Relaxed point defects in AgZnInSe3 (Cm)

Each is one defect in a periodic cell, named by the atoms that it adds and removes. Nearby atoms may have rearranged, and its site needn't be the most stable one. Unless it was free, the lattice is the bulk crystal's, which may come from another functional.

Ag in place of one Se atom (Ag9In8Se23Zn8, charge +1), relaxed in r2SCAN+rVV10:
48
Lattice="2.5666 8.2635 -5.4067 2.5666 -8.2635 -5.4067 -11.2947 0 -5.3571" pbc="T T T"
Zn -2.877 -0.007 -14.014
In -5.593 -2.093 -12.599
In -5.584 2.092 -12.595
Se -6.134 -4.148 -11.061
Se -6.099 0 -11.088
Se -6.12 4.144 -11.052
Ag 4.843 0.001 -10.809
Ag -1.641 -2.143 -10.711
Ag -1.645 2.134 -10.71
Se -2.506 -4.227 -9.364
Se -2.483 -0.005 -9.424
Se -2.499 4.225 -9.366
Zn 2.043 -2.014 -9.135
Zn 2.05 2.023 -9.127
Zn -4.864 -4.137 -8.944
Zn -4.831 0.001 -8.948
Zn -4.853 4.124 -8.929
Se 1.405 -4.073 -7.884
Se 1.417 4.083 -7.877
Se 1.468 0.002 -7.841
Se -5.455 -2.056 -7.704
Se -5.447 2.047 -7.684
Se -5.557 -6.123 -7.604
Se -5.565 6.112 -7.6
In -1.065 0.005 -7.307
In -1.099 -4.172 -7.207
In -8.015 -2.126 -7.209
In -8.01 2.123 -7.209
In -1.089 4.182 -7.212
Se -1.685 -6.33 -5.909
Se -1.687 6.341 -5.919
Se -1.596 -2.041 -5.741
Se -1.586 2.053 -5.743
Se -8.345 -0.002 -5.641
Ag 2.507 -4.027 -5.54
Ag 2.562 -0.002 -5.483
Ag 2.523 4.022 -5.532
Ag -4.155 -2.141 -5.441
Ag -4.141 2.13 -5.416
Ag -5.774 -0.001 -4.601
Se 1.879 6.11 -4.051
Se 1.886 -6.111 -4.047
Se 1.87 -2.029 -3.957
Se 1.874 2.026 -3.954
Zn -0.492 -2.027 -3.488
Zn -0.489 2.037 -3.486
In -3.983 0.014 -2.512
Se -1.289 0.005 -2.41

Ag in place of one Se atom (Ag9In8Se23Zn8, charge +3), loosely relaxed in r2SCAN+rVV10:
48
Lattice="2.5666 8.2635 -5.4067 2.5666 -8.2635 -5.4067 -11.2947 0 -5.3571" pbc="T T T"
Zn -2.862 -0.002 -14.254
In -5.502 -2.053 -12.619
In -5.496 2.051 -12.619
In 2.074 0.003 -11.818
Se -6.066 -4.11 -11.088
Se -6.107 0 -11.133
Se -6.063 4.107 -11.087
Se 0.817 -2.091 -11.043
Se 0.817 2.095 -11.041
Ag 4.976 -0.001 -10.88
Ag -8.649 -4.132 -10.716
Ag -1.825 -2.171 -10.682
Ag -1.821 2.155 -10.679
Ag -8.643 4.129 -10.707
Se 4.416 -2.072 -9.405
Se -2.494 -0.007 -9.399
Se 4.414 2.072 -9.402
Se -2.483 -4.288 -9.316
Se -2.478 4.282 -9.324
Zn -4.844 -0.002 -9.055
Zn -4.846 -4.214 -8.961
Zn -4.839 4.213 -8.961
Zn 2.057 -2.118 -8.873
Zn 2.054 2.126 -8.873
Se -5.594 -2.056 -7.845
Se 1.425 0.002 -7.791
Se -5.588 2.053 -7.843
Se -5.479 -6.195 -7.665
Se 1.465 -4.15 -7.681
Se 1.471 4.16 -7.677
Se -5.485 6.191 -7.667
In -8.169 -2.176 -7.289
In -1.098 0.003 -7.26
In -8.165 2.176 -7.292
In -1.055 -4.158 -7.191
In -1.05 4.163 -7.197
Ag -5.929 0.002 -5.905
Se -8.647 0.001 -5.762
Ag -4.267 -2.346 -5.701
Se -1.708 -2.06 -5.743
Se -1.706 2.068 -5.748
Ag -4.265 2.348 -5.695
Ag 2.596 -0.005 -5.5
Se 1.818 -2.038 -4.073
Se 1.817 2.032 -4.075
Zn -0.519 -2.165 -3.589
Zn -0.519 2.175 -3.591
Se -1.064 0.005 -2.52

Ag in place of one Se atom (Ag9In8Se23Zn8, charge -1), relaxed in r2SCAN+rVV10:
48
Lattice="2.5666 8.2635 -5.4067 2.5666 -8.2635 -5.4067 -11.2947 0 -5.3571" pbc="T T T"
In -5.453 -2.013 -12.565
In -5.472 2.133 -12.587
Se 0.902 -1.86 -11.158
Se 0.902 2.049 -11.173
Se -6.042 -4.148 -11.135
Se -6.059 0.075 -11.054
Se -6.011 4.193 -11.032
Ag -8.651 -4.129 -10.899
Ag -8.635 4.302 -10.873
Ag -1.722 -2.107 -10.845
Ag -1.707 2.332 -10.835
Ag -8.694 -0.004 -10.734
Ag 4.966 0.072 -10.633
Se -2.448 0.096 -9.461
Se -2.445 -4.278 -9.442
Se -9.364 -2.117 -9.362
Se 4.386 -2.057 -9.312
Se 4.388 2.214 -9.334
Se -2.551 4.32 -9.198
Zn -4.826 -4.15 -8.977
Zn 1.992 -1.994 -8.974
Zn 2.009 2.115 -8.967
Zn -4.791 0.146 -8.912
Zn -4.981 4.165 -8.751
Se -5.509 -6.189 -7.766
Se 1.458 -4.13 -7.846
Se -5.496 -2.03 -7.844
Se 1.378 4.197 -7.784
Se -5.518 6.36 -7.784
Se 1.412 0.067 -7.723
Se -5.433 2.069 -7.508
In -1.058 -4.17 -7.254
In -1.141 0.123 -7.259
In -8.042 2.067 -7.3
In -8.03 -2.01 -7.175
In -1.102 4.221 -7.007
Ag -4.008 -2.89 -5.93
Se -8.911 0.063 -5.856
Se -1.571 -2.03 -5.762
Se -1.88 2.086 -5.681
Ag -5.088 1.361 -4.549
Ag -5.331 -1.281 -4.068
Se 1.928 2.188 -4.12
Zn -7.36 0.201 -3.924
Zn -0.434 2.034 -3.632
Zn -0.424 -1.976 -3.488
In -3.641 0.133 -2.373
Se -0.948 0.065 -2.302

Ag in place of one Se atom (Ag9In8Se23Zn8, charge -3), relaxed in r2SCAN+rVV10:
48
Lattice="2.5666 8.2635 -5.4067 2.5666 -8.2635 -5.4067 -11.2947 0 -5.3571" pbc="T T T"
Ag -6.184 0.007 -16.072
Zn -2.306 -0.001 -14.267
In -5.473 -1.956 -12.209
In -5.503 1.948 -12.218
Ag -7.151 -0.012 -11.485
Se -5.97 -4.297 -11.051
Se -5.96 4.294 -11.058
Ag -8.57 -4.2 -10.982
Se 0.949 -2.031 -11.039
Se 0.945 2.034 -11.038
Ag -8.556 4.235 -10.977
Ag -1.699 -2.066 -10.709
Ag -1.699 2.062 -10.712
Zn -5.199 -0.026 -9.913
Se -2.879 0 -9.629
Se -9.193 -6.082 -9.276
Se -2.482 -4.225 -9.345
Se -2.474 4.222 -9.347
Se -9.188 6.103 -9.263
Zn 2.328 -1.991 -8.901
Zn 2.326 1.988 -8.902
Zn -4.865 4.158 -8.857
Zn -4.873 -4.175 -8.849
Se -5.501 -1.959 -7.941
In -0.88 0.002 -7.853
Se -5.5 1.945 -7.95
Se 1.371 -4.064 -7.814
Se 1.381 4.067 -7.808
Se -5.51 -6.207 -7.66
Se -5.492 6.194 -7.668
Se 1.943 -0.003 -7.482
In -7.955 -2.03 -7.214
In -7.953 2.036 -7.215
In -1.157 -4.089 -7.148
In -1.148 4.095 -7.149
Se -1.683 -1.957 -5.777
Se -1.686 1.964 -5.782
Se -8.631 0.002 -5.704
Ag -4.326 -2.024 -5.579
Ag -4.331 2.034 -5.588
Ag 1.763 0.021 -4.711
Se -5.067 0.006 -3.986
Se 1.816 -2.331 -3.932
Se 1.811 2.366 -3.925
Zn -0.603 -2.112 -3.589
Zn -0.606 2.112 -3.593
Se -1.124 0.002 -2.337
In -3.69 0.002 -1.83

Ag in place of one Se atom (Ag9In8Se23Zn8, charge +2, atomic moments summing to 0.6 μB), loosely relaxed in r2SCAN+rVV10:
48
Lattice="2.5666 8.2635 -5.4067 2.5666 -8.2635 -5.4067 -11.2947 0 -5.3571" pbc="T T T"
In -5.459 -2.038 -12.653
In -5.45 2.033 -12.652
In 2.051 0.002 -11.848
Se -6.036 -4.101 -11.119
Se -6.087 -0.001 -11.139
Se -6.034 4.094 -11.118
Se 0.808 -2.097 -11.047
Se 0.806 2.098 -11.045
Ag 4.883 0 -10.925
Ag -1.849 -2.118 -10.758
Ag -8.687 -0.004 -10.839
Ag -1.85 2.12 -10.757
Ag -8.615 -4.142 -10.743
Ag -8.611 4.141 -10.736
Se 4.397 -2.077 -9.412
Se -2.519 0.001 -9.393
Se 4.402 2.075 -9.409
Se -2.52 -4.207 -9.34
Se -2.515 4.214 -9.342
Zn -4.875 -0.01 -9.004
Zn -4.892 -4.165 -8.932
Zn 2.046 -2.131 -8.866
Zn 2.05 2.127 -8.867
Zn -4.885 4.16 -8.935
Se -5.59 -2.037 -7.775
Se 1.417 -0.002 -7.782
Se -5.591 2.026 -7.782
Se -5.459 -6.228 -7.745
Se 1.44 -4.168 -7.684
Se 1.449 4.167 -7.685
Se -5.468 6.215 -7.741
In -1.115 0 -7.266
In -1.095 -4.158 -7.224
In -8.163 -2.1 -7.243
In -8.167 2.098 -7.247
In -1.085 4.161 -7.229
Se -1.717 -2.07 -5.753
Se -1.71 2.074 -5.758
Se -8.824 -0.001 -5.745
Ag -5.902 0.026 -5.579
Ag -4.275 2.273 -5.57
Ag -4.288 -2.231 -5.548
Se 1.844 -2.062 -4.066
Se 1.841 2.057 -4.069
Zn -0.496 -2.176 -3.616
Zn -7.524 -0.011 -3.583
Zn -0.499 2.177 -3.615
Se -1.121 0 -2.595

Ag in place of one Se atom (Ag9In8Se23Zn8, charge -4, atomic moments summing to 0.6 μB), relaxed in r2SCAN+rVV10:
48
Lattice="2.5666 8.2635 -5.4067 2.5666 -8.2635 -5.4067 -11.2947 0 -5.3571" pbc="T T T"
Ag -6.184 -0.009 -16.091
In -5.458 1.704 -12.4
In -5.413 -1.69 -12.339
Ag -7.202 0.006 -11.306
Se -5.945 -4.085 -11.123
Se -5.926 4.079 -11.121
Ag -8.534 -4.129 -11.046
Se 0.935 -2.025 -11.043
Se 0.925 2.03 -11.046
Ag -8.51 4.176 -11.02
Ag -1.729 -1.976 -10.763
Ag -1.731 1.968 -10.766
Se -3.091 -0.002 -9.699
Zn -5.479 -0.013 -9.505
Se -9.233 -6.052 -9.412
Se -9.21 6.069 -9.359
Se -2.475 -4.129 -9.339
Se -2.451 4.127 -9.341
Zn -4.892 -4.146 -8.92
Zn 2.341 -1.933 -8.898
Zn 2.329 1.942 -8.898
Zn -4.862 4.119 -8.916
In -0.921 -0.002 -8.047
Se 1.351 -4.051 -7.856
Se -5.435 -6.206 -7.759
Se -5.51 -2.04 -7.784
Se -5.517 2.019 -7.793
Se 1.368 4.056 -7.83
Se -5.413 6.187 -7.766
Se 1.947 0.002 -7.438
In -1.158 -4.081 -7.136
In -7.994 -2.112 -7.122
In -8.002 2.113 -7.129
In -1.146 4.086 -7.132
Se -1.645 -1.929 -5.803
Se -1.651 1.931 -5.814
Se -8.628 0 -5.697
Ag -4.259 -2.109 -5.471
Ag -4.262 2.13 -5.486
Ag 1.879 0.013 -4.405
Se -4.984 0.012 -4.017
Se 1.802 -2.393 -3.879
Se 1.79 2.416 -3.882
Zn -0.607 -2.122 -3.604
Zn -0.618 2.113 -3.612
Zn -7.361 -0.004 -3.519
Se -1.126 -0.002 -2.359
In -3.676 0.002 -1.826

Ag in place of one Zn atom (Ag9In8Se24Zn7, charge -1), relaxed in r2SCAN+rVV10:
48
Lattice="2.5666 8.2635 -5.4067 2.5666 -8.2635 -5.4067 -11.2947 0 -5.3571" pbc="T T T"
Ag -2.329 -0.024 -14.27
In -5.484 -2.123 -12.594
In -5.48 2.12 -12.593
Se -6.107 -4.188 -11.096
Se 0.868 -2.038 -11.137
Se -6.065 -0.002 -11.13
Se 0.866 2.036 -11.136
Se -6.104 4.184 -11.094
Ag -1.742 -2.095 -10.768
Ag -8.672 0 -10.787
Ag -1.75 2.11 -10.782
Se -2.538 -4.152 -9.36
Se 4.404 -2.053 -9.373
Se -2.509 0.007 -9.397
Se 4.403 2.055 -9.37
Se -2.538 4.159 -9.363
Zn 2.044 -2.062 -8.96
Zn -4.883 -0.009 -8.956
Zn 2.042 2.061 -8.959
Zn -4.914 -4.116 -8.912
Zn -4.912 4.098 -8.909
Se 1.41 -4.15 -7.799
Se 1.408 -0.001 -7.758
Se 1.408 4.15 -7.8
Se -5.541 -6.078 -7.657
Se -5.524 -2.042 -7.748
Se -5.523 2.025 -7.747
Se -5.541 6.052 -7.641
In -8.076 -2.036 -7.25
In -1.137 -0.001 -7.255
In -8.075 2.032 -7.251
In -1.128 -4.164 -7.245
In -1.13 4.16 -7.247
Se -8.688 -0.002 -5.782
Se -1.684 -2.08 -5.744
Se -1.686 2.078 -5.743
Ag 2.58 -4.197 -5.466
Ag 2.581 4.199 -5.469
Ag -4.299 -2.081 -5.435
Ag -11.266 0.004 -5.355
Ag -4.303 2.088 -5.43
Se 1.866 -2.103 -4.061
Se 1.867 2.104 -4.062
Se -4.954 0.001 -4.033
Zn -0.482 -2.048 -3.57
Zn -0.481 2.049 -3.571
Se -1.092 0.001 -2.357
In -3.651 -0.001 -1.898

Ag in place of one In atom (Ag9In7Se24Zn8, charge -2), relaxed in r2SCAN+rVV10:
48
Lattice="2.5666 8.2635 -5.4067 2.5666 -8.2635 -5.4067 -11.2947 0 -5.3571" pbc="T T T"
In -5.491 -2.075 -12.634
In -5.487 2.07 -12.635
Se -6.05 -4.154 -11.107
Se 0.843 -2.048 -11.108
Se -6.074 -0.002 -11.104
Se 0.834 2.047 -11.101
Se -6.054 4.149 -11.109
Ag -8.677 -4.207 -10.804
Ag -1.733 -2.093 -10.807
Ag -1.746 2.102 -10.815
Ag -8.683 4.207 -10.807
Se -2.489 -4.147 -9.356
Se 4.375 -2.04 -9.378
Se -2.501 0.001 -9.39
Se 4.375 2.041 -9.376
Se -2.494 4.148 -9.355
Zn 1.971 -2.13 -8.983
Zn 1.972 2.114 -8.979
Zn -4.841 -4.17 -8.921
Zn -4.852 -0.005 -8.933
Zn -4.847 4.165 -8.924
Se 1.412 -4.19 -7.756
Se -5.511 -2.084 -7.77
Se 1.404 -0.006 -7.778
Se -5.509 2.077 -7.771
Se 1.408 4.18 -7.759
Se -5.518 -6.23 -7.748
Se -5.52 6.218 -7.738
In -1.134 -4.218 -7.17
In -8.053 -2.052 -7.245
In -1.131 -0.002 -7.224
In -8.049 2.045 -7.24
In -1.137 4.208 -7.17
Se -1.699 -2.074 -5.727
Se -8.681 -0.005 -5.728
Se -1.701 2.068 -5.724
Ag -4.336 -2.027 -5.416
Ag 2.582 -0.001 -5.443
Ag -4.343 2.023 -5.412
Se 1.884 -2.111 -4.042
Se -5.059 -0.005 -3.995
Se 1.89 2.108 -4.04
Zn -7.355 -0.015 -3.607
Zn -0.488 -1.987 -3.531
Zn -0.48 1.98 -3.531
Se -1.145 -0.002 -2.379
Ag -3.685 0.007 -1.823
Ag -0.02 0.003 -0.069

Ag in place of one In atom (Ag9In7Se24Zn8, charge -1, atomic moments summing to 0.7 μB), relaxed in r2SCAN+rVV10:
48
Lattice="2.5666 8.2635 -5.4067 2.5666 -8.2635 -5.4067 -11.2947 0 -5.3571" pbc="T T T"
In -5.492 -2.072 -12.647
In -5.483 2.06 -12.643
Se -6.049 -4.148 -11.117
Se 0.828 -2.047 -11.097
Se -6.081 -0.006 -11.119
Se 0.835 2.056 -11.08
Se -6.051 4.136 -11.116
Ag -8.673 -4.2 -10.806
Ag -1.75 -2.117 -10.782
Ag -8.71 -0.004 -10.79
Ag -1.75 2.107 -10.791
Ag -8.674 4.203 -10.803
Se -2.485 -4.2 -9.355
Se 4.38 -2.04 -9.394
Se -2.514 -0.003 -9.398
Se 4.389 2.043 -9.391
Se -2.483 4.19 -9.364
Zn 1.987 -2.108 -8.97
Zn -4.872 -0.014 -8.955
Zn 1.998 2.108 -8.958
Zn -4.854 -4.168 -8.932
Zn -4.852 4.156 -8.936
Se 1.421 -4.179 -7.764
Se -5.514 -2.085 -7.769
Se 1.41 -0.001 -7.767
Se -5.507 2.064 -7.772
Se 1.421 4.18 -7.76
Se -5.501 -6.229 -7.745
Se -5.507 6.206 -7.735
In -1.109 -4.215 -7.159
In -8.065 -2.061 -7.247
In -1.122 0.002 -7.24
In -8.06 2.049 -7.248
In -1.111 4.218 -7.166
Se -1.703 -2.068 -5.735
Se -8.677 -0.005 -5.732
Se -1.7 2.073 -5.735
Ag -4.346 -2.011 -5.418
Ag -4.342 2.013 -5.417
Se 1.876 -2.109 -4.042
Se -5.044 -0.002 -3.968
Se 1.882 2.105 -4.045
Zn -7.381 -0.021 -3.598
Zn -0.49 -1.984 -3.53
Zn -0.484 1.986 -3.531
Se -1.171 0.003 -2.384
Ag -3.718 0.014 -1.787
Ag -0.02 0.002 -0.076

Zn in place of one Se atom (Ag8In8Se23Zn9, charge +2), relaxed in r2SCAN+rVV10:
48
Lattice="2.5666 8.2635 -5.4067 2.5666 -8.2635 -5.4067 -11.2947 0 -5.3571" pbc="T T T"
Ag -6.089 -0.004 -16.048
Zn -2.963 -0.003 -14.28
In -5.558 -2.082 -12.592
In -5.558 2.081 -12.59
Se 0.808 -2.05 -11.152
Se -6.124 -4.142 -11.081
Se -6.115 -0.001 -11.1
Se 0.809 2.038 -11.146
Se -6.128 4.142 -11.082
Ag -1.793 -2.162 -10.729
Ag -1.798 2.134 -10.731
Se 4.415 -2.113 -9.412
Se -2.527 -0.011 -9.419
Se 4.42 2.108 -9.413
Se -2.548 -4.239 -9.322
Se -2.545 4.226 -9.335
Zn 2.056 -2.041 -8.984
Zn -4.881 0 -8.971
Zn 2.061 2.04 -8.98
Zn -4.925 4.157 -8.951
Zn -4.929 -4.159 -8.943
Se 1.406 -4.114 -7.805
Se -5.525 -2.057 -7.751
Se 1.431 -0.001 -7.78
Se -5.523 2.057 -7.753
Se 1.408 4.112 -7.805
Se -5.542 -6.194 -7.683
Se -5.54 6.189 -7.683
In -1.102 -0.004 -7.312
In -1.099 -4.155 -7.202
In -8.074 -2.121 -7.233
In -8.073 2.122 -7.234
In -1.099 4.147 -7.214
Se -8.616 0.001 -5.779
Se -1.645 -2.029 -5.702
Se -1.647 2.025 -5.709
Ag -4.201 -2.316 -5.579
Ag -4.202 2.325 -5.584
Ag 2.548 -4.104 -5.472
Ag 2.542 4.096 -5.469
Ag 2.574 -0.01 -5.45
Zn -4.236 0.009 -4.39
Se 1.851 -2.064 -4.008
Se 1.852 2.051 -4.01
Zn -0.479 -2.054 -3.474
Zn -0.481 2.058 -3.48
Se -1.054 0.001 -2.273
In -3.602 -0.005 -1.801

Zn in place of one Se atom (Ag8In8Se23Zn9, charge +4), loosely relaxed in r2SCAN+rVV10:
48
Lattice="2.5666 8.2635 -5.4067 2.5666 -8.2635 -5.4067 -11.2947 0 -5.3571" pbc="T T T"
Zn -2.894 -0.003 -14.085
In -5.546 -2.078 -12.607
In -5.538 2.073 -12.607
In 1.994 0.002 -11.933
Se -6.158 -0.001 -11.16
Se 0.811 -2.091 -11.058
Se 0.815 2.096 -11.051
Se -6.121 -4.101 -11.031
Se -6.121 4.096 -11.033
Ag 5.022 0.001 -10.828
Ag -8.723 -4.078 -10.734
Ag -8.72 4.085 -10.728
Ag -1.804 -2.19 -10.625
Ag -1.8 2.171 -10.625
Se 4.436 -2.088 -9.418
Se -2.444 -0.008 -9.381
Se 4.443 2.093 -9.417
Se -2.455 -4.337 -9.324
Se -2.451 4.327 -9.334
Zn -4.79 0.001 -9.195
Zn -4.797 -4.321 -9
Zn -4.792 4.325 -9.006
Zn 2.071 -2.091 -8.905
Zn 2.078 2.097 -8.9
Se -5.612 -2.023 -7.866
Se -5.61 2.023 -7.865
Se 1.439 0.002 -7.791
Se 1.456 -4.119 -7.703
Se 1.459 4.125 -7.699
Se -5.508 -6.169 -7.586
Se -5.515 6.163 -7.586
In -8.219 -2.235 -7.274
In -8.218 2.229 -7.273
In -1.053 -4.144 -7.173
In -1.07 0.003 -7.22
In -1.051 4.149 -7.178
Zn -5.848 0.002 -6.358
Ag -4.304 -2.232 -5.701
Se -1.727 -2.052 -5.718
Se -8.237 -0.002 -5.699
Se -1.727 2.058 -5.722
Ag -4.304 2.233 -5.698
Ag 2.555 -0.002 -5.485
Se 1.787 -2.013 -4.044
Se 1.79 2.013 -4.045
Zn -0.55 -2.166 -3.555
Zn -0.547 2.172 -3.558
Se -1.014 0.004 -2.453

Zn in place of one Se atom (Ag8In8Se23Zn9, charge -2), relaxed in r2SCAN+rVV10:
48
Lattice="2.5666 8.2635 -5.4067 2.5666 -8.2635 -5.4067 -11.2947 0 -5.3571" pbc="T T T"
Zn -1.859 -0.018 -13.402
Se -3.04 -2.168 -12.927
Se -3.034 2.136 -12.941
In -5.581 -2.123 -12.538
In -5.575 2.117 -12.539
Se 0.878 -1.926 -11.163
Se 0.872 1.962 -11.15
Se -6.11 -4.273 -11.1
Se -6.11 -0.002 -11.058
Se -6.108 4.264 -11.094
Ag -1.662 -2.341 -10.642
Ag -1.68 2.331 -10.645
Se -2.46 -0.004 -9.476
Se -2.453 -4.554 -9.421
Se -2.457 4.546 -9.419
Se 4.392 -1.982 -9.35
Se 4.389 1.999 -9.348
Zn -4.812 -4.268 -8.965
Zn 1.987 -2.095 -9.018
Zn 1.985 2.119 -9.013
Zn -4.814 4.241 -8.953
Zn -4.811 -0.014 -8.941
Se 1.404 -4.183 -7.821
Se -5.417 -2.146 -7.814
Se 1.431 0.009 -7.789
Se -5.426 2.113 -7.805
Se 1.406 4.204 -7.815
In -8.001 -2.061 -7.363
In -8.016 2.048 -7.37
In -1.101 0.011 -7.305
In -1.133 -4.273 -7.199
In -1.133 4.293 -7.198
Se -8.635 -0.005 -5.86
Se -1.643 -2.081 -5.805
Se -1.669 2.102 -5.814
Ag 2.555 -4.293 -5.491
Ag 2.552 4.304 -5.483
Ag -4.181 -1.416 -5.418
Ag 2.549 0 -5.426
Ag -4.208 1.386 -5.418
Zn -6.254 -0.055 -4.862
Se 1.864 -2.152 -4.114
Se 1.853 2.157 -4.124
Zn -0.5 1.961 -3.553
Zn -0.48 -1.935 -3.531
In -4.185 0.04 -2.746
Se -1.257 0.015 -2.355
Ag 0.03 0.013 -0.125

Zn in place of one Se atom (Ag8In8Se23Zn9, charge -4), relaxed in r2SCAN+rVV10:
48
Lattice="2.5666 8.2635 -5.4067 2.5666 -8.2635 -5.4067 -11.2947 0 -5.3571" pbc="T T T"
In -5.462 1.783 -12.664
In -5.445 -1.781 -12.633
Zn -6.865 0.004 -11.538
Se -5.98 -4.013 -11.098
Se -5.973 4.005 -11.101
Ag -8.577 -3.86 -11.026
Se 0.867 -2.021 -11.04
Se 0.861 2.026 -11.039
Ag -8.57 3.886 -11.014
Ag -1.818 -1.908 -10.73
Ag 5.091 -0.001 -10.724
Ag -1.821 1.895 -10.736
Se -9.283 -5.961 -9.587
Ag -8.356 0.01 -9.584
Se -3.254 -0.003 -9.644
Se -9.275 5.973 -9.563
Zn -5.707 0.001 -9.364
Se -2.466 -4.106 -9.322
Se -2.458 4.098 -9.325
Zn -4.872 -4.095 -8.912
Zn 2.332 -1.911 -8.919
Zn 2.331 1.915 -8.921
Zn -4.862 4.091 -8.913
In -0.936 -0.002 -8.085
Se 1.341 -4.03 -7.863
Se 1.35 4.037 -7.856
Se -5.424 -6.182 -7.78
Se -5.413 6.178 -7.779
Se -5.554 -2.071 -7.687
Se -5.552 2.071 -7.685
Se 2.097 0.002 -7.4
In -1.161 -4.079 -7.111
In -8.049 -2.162 -7.071
In -8.049 2.154 -7.071
In -1.154 4.086 -7.113
Se -1.647 -1.918 -5.806
Se -1.641 1.923 -5.81
Se -8.648 -0.004 -5.67
Ag -4.239 -2.13 -5.424
Ag -4.228 2.134 -5.429
Se -5 0.005 -4.009
Se 1.743 -2.226 -3.816
Se 1.738 2.24 -3.814
Zn -0.652 -2.099 -3.582
Zn -0.656 2.101 -3.582
Zn -7.375 0 -3.529
Se -1.179 0.002 -2.344
In -3.716 0.003 -1.809

Zn in place of one Se atom (Ag8In8Se23Zn9, charge -1, atomic moments summing to 0.6 μB), relaxed in r2SCAN+rVV10:
48
Lattice="2.5666 8.2635 -5.4067 2.5666 -8.2635 -5.4067 -11.2947 0 -5.3571" pbc="T T T"
Zn -1.788 -0.018 -13.19
In -5.54 -2.092 -12.592
In -5.53 2.087 -12.59
Se 0.894 -1.998 -11.16
Se -6.087 -4.216 -11.123
Se -6.099 -0.001 -11.09
Se 0.89 2.027 -11.149
Se -6.081 4.208 -11.118
Ag -1.682 -2.284 -10.716
Ag -1.692 2.275 -10.718
Se -2.468 -0.004 -9.492
Se -2.432 -4.491 -9.448
Se 4.432 -2.026 -9.408
Se 4.438 2.03 -9.402
Se -2.429 4.488 -9.449
Zn -4.783 -4.176 -8.999
Zn 2.043 -2.095 -9.019
Zn -4.824 -0.004 -8.952
Zn 2.05 2.104 -9.014
Zn -4.776 4.167 -8.992
Se 1.406 -4.158 -7.81
Se -5.428 -2.11 -7.785
Se 1.451 0.004 -7.809
Se -5.423 2.098 -7.776
Se 1.41 4.167 -7.805
Se -5.554 -6.122 -7.64
Se -5.563 6.099 -7.629
In -8.015 -2.064 -7.343
In -1.086 0.01 -7.328
In -8.013 2.056 -7.344
In -1.137 -4.204 -7.221
In -1.134 4.225 -7.22
Se -1.709 -2.048 -5.808
Se -8.616 -0.004 -5.801
Se -1.715 2.066 -5.81
Ag 2.579 -4.195 -5.483
Ag 2.584 4.194 -5.478
Ag 2.559 -0.003 -5.442
Ag -4.251 -1.43 -5.321
Ag -4.25 1.407 -5.301
Zn -6.29 -0.021 -4.854
Se 1.814 -2.108 -4.071
Se 1.817 2.106 -4.073
Zn -0.552 1.982 -3.554
Zn -0.553 -1.972 -3.548
In -4.226 0.03 -2.457
Se -1.373 0.008 -2.405
Ag -0.055 0.004 -0.158

Zn in place of one Se atom (Ag8In8Se23Zn9, charge -3, atomic moments summing to 0.6 μB), loosely relaxed in r2SCAN+rVV10:
48
Lattice="2.5666 8.2635 -5.4067 2.5666 -8.2635 -5.4067 -11.2947 0 -5.3571" pbc="T T T"
Ag -6.192 0 -16.081
In -5.355 -1.692 -12.762
In -5.366 1.699 -12.77
Zn -6.924 0.001 -11.535
Se -5.967 -3.86 -11.128
Se -5.963 3.864 -11.13
Ag -8.566 -3.887 -10.983
Se 0.862 -2.029 -11.019
Se 0.858 2.034 -11.019
Ag -8.561 3.891 -10.981
Ag -1.824 1.908 -10.752
Ag -1.821 -1.918 -10.736
Se -3.279 0.001 -9.697
Se -9.303 -5.986 -9.548
Ag -8.356 0.01 -9.549
Se -9.289 5.988 -9.542
Se -2.463 -4.103 -9.321
Zn -5.709 0.006 -9.341
Se -2.459 4.092 -9.324
Zn -4.863 -4.023 -8.929
Zn 2.294 -1.932 -8.891
Zn 2.282 1.928 -8.887
Zn -4.859 4.03 -8.93
In -0.973 -0.002 -8.083
Se -5.385 -6.169 -7.833
Se 1.349 -4.051 -7.821
Se 1.352 4.053 -7.819
Se -5.375 6.174 -7.826
Se -5.577 -2.043 -7.667
Se -5.58 2.053 -7.666
Se 2.06 -0.005 -7.396
In -1.165 -4.076 -7.102
In -8.073 -2.221 -7.057
In -8.076 2.227 -7.056
In -1.163 4.08 -7.102
Se -1.647 -1.914 -5.805
Se -1.643 1.916 -5.808
Se -8.648 0.001 -5.683
Ag -4.227 -2.135 -5.415
Ag -4.221 2.133 -5.423
Se -4.959 0.002 -4.003
Se 1.737 -2.223 -3.809
Se 1.732 2.234 -3.805
Zn -0.668 -2.093 -3.576
Zn -7.326 0.002 -3.584
Zn -0.674 2.093 -3.575
Se -1.178 0 -2.329
In -3.712 0.003 -1.781

Zn in place of one Ag atom (Ag7In8Se24Zn9, charge +1), relaxed in r2SCAN+rVV10:
48
Lattice="2.5666 8.2635 -5.4067 2.5666 -8.2635 -5.4067 -11.2947 0 -5.3571" pbc="T T T"
In -5.445 -2.039 -12.635
In -5.445 2.037 -12.635
Se 0.858 -2.087 -11.16
Se 0.853 2.081 -11.159
Se -6.077 -4.097 -11.131
Se -6.085 -0.001 -11.117
Se -6.077 4.095 -11.13
Ag -8.691 -4.129 -10.812
Ag -1.76 -2.06 -10.824
Ag -8.705 -0.002 -10.792
Zn 5.102 -0.003 -10.755
Ag -1.768 2.06 -10.832
Ag -8.693 4.129 -10.817
Se 4.463 -1.998 -9.485
Se 4.463 1.994 -9.486
Se -2.516 -4.11 -9.375
Se -2.513 0 -9.386
Se -2.517 4.107 -9.376
Zn 2.053 -2.034 -9.005
Zn 2.052 2.029 -9.006
Zn -4.88 -4.097 -8.937
Zn -4.873 -0.002 -8.93
Zn -4.881 4.095 -8.937
Se -5.49 -6.195 -7.773
Se 1.435 -4.095 -7.786
Se 1.426 -0.002 -7.777
Se 1.432 4.089 -7.787
Se -5.489 6.188 -7.765
Se -5.539 -2.049 -7.723
Se -5.536 2.045 -7.722
In -1.116 -4.09 -7.242
In -8.083 -2.084 -7.22
In -1.129 -0.003 -7.242
In -8.079 2.081 -7.218
In -1.117 4.082 -7.244
Se -1.707 -2.046 -5.685
Se -8.799 -0.002 -5.687
Se -1.705 2.039 -5.685
Ag -4.329 -2.097 -5.404
Ag -4.325 2.095 -5.404
Se 1.853 -2.079 -4.013
Se -5.07 -0.001 -4
Se 1.855 2.078 -4.012
Zn -0.492 -2.085 -3.514
Zn -7.442 -0.007 -3.541
Zn -0.489 2.079 -3.513
Se -1.092 -0.003 -2.218
In -3.718 -0.002 -1.834
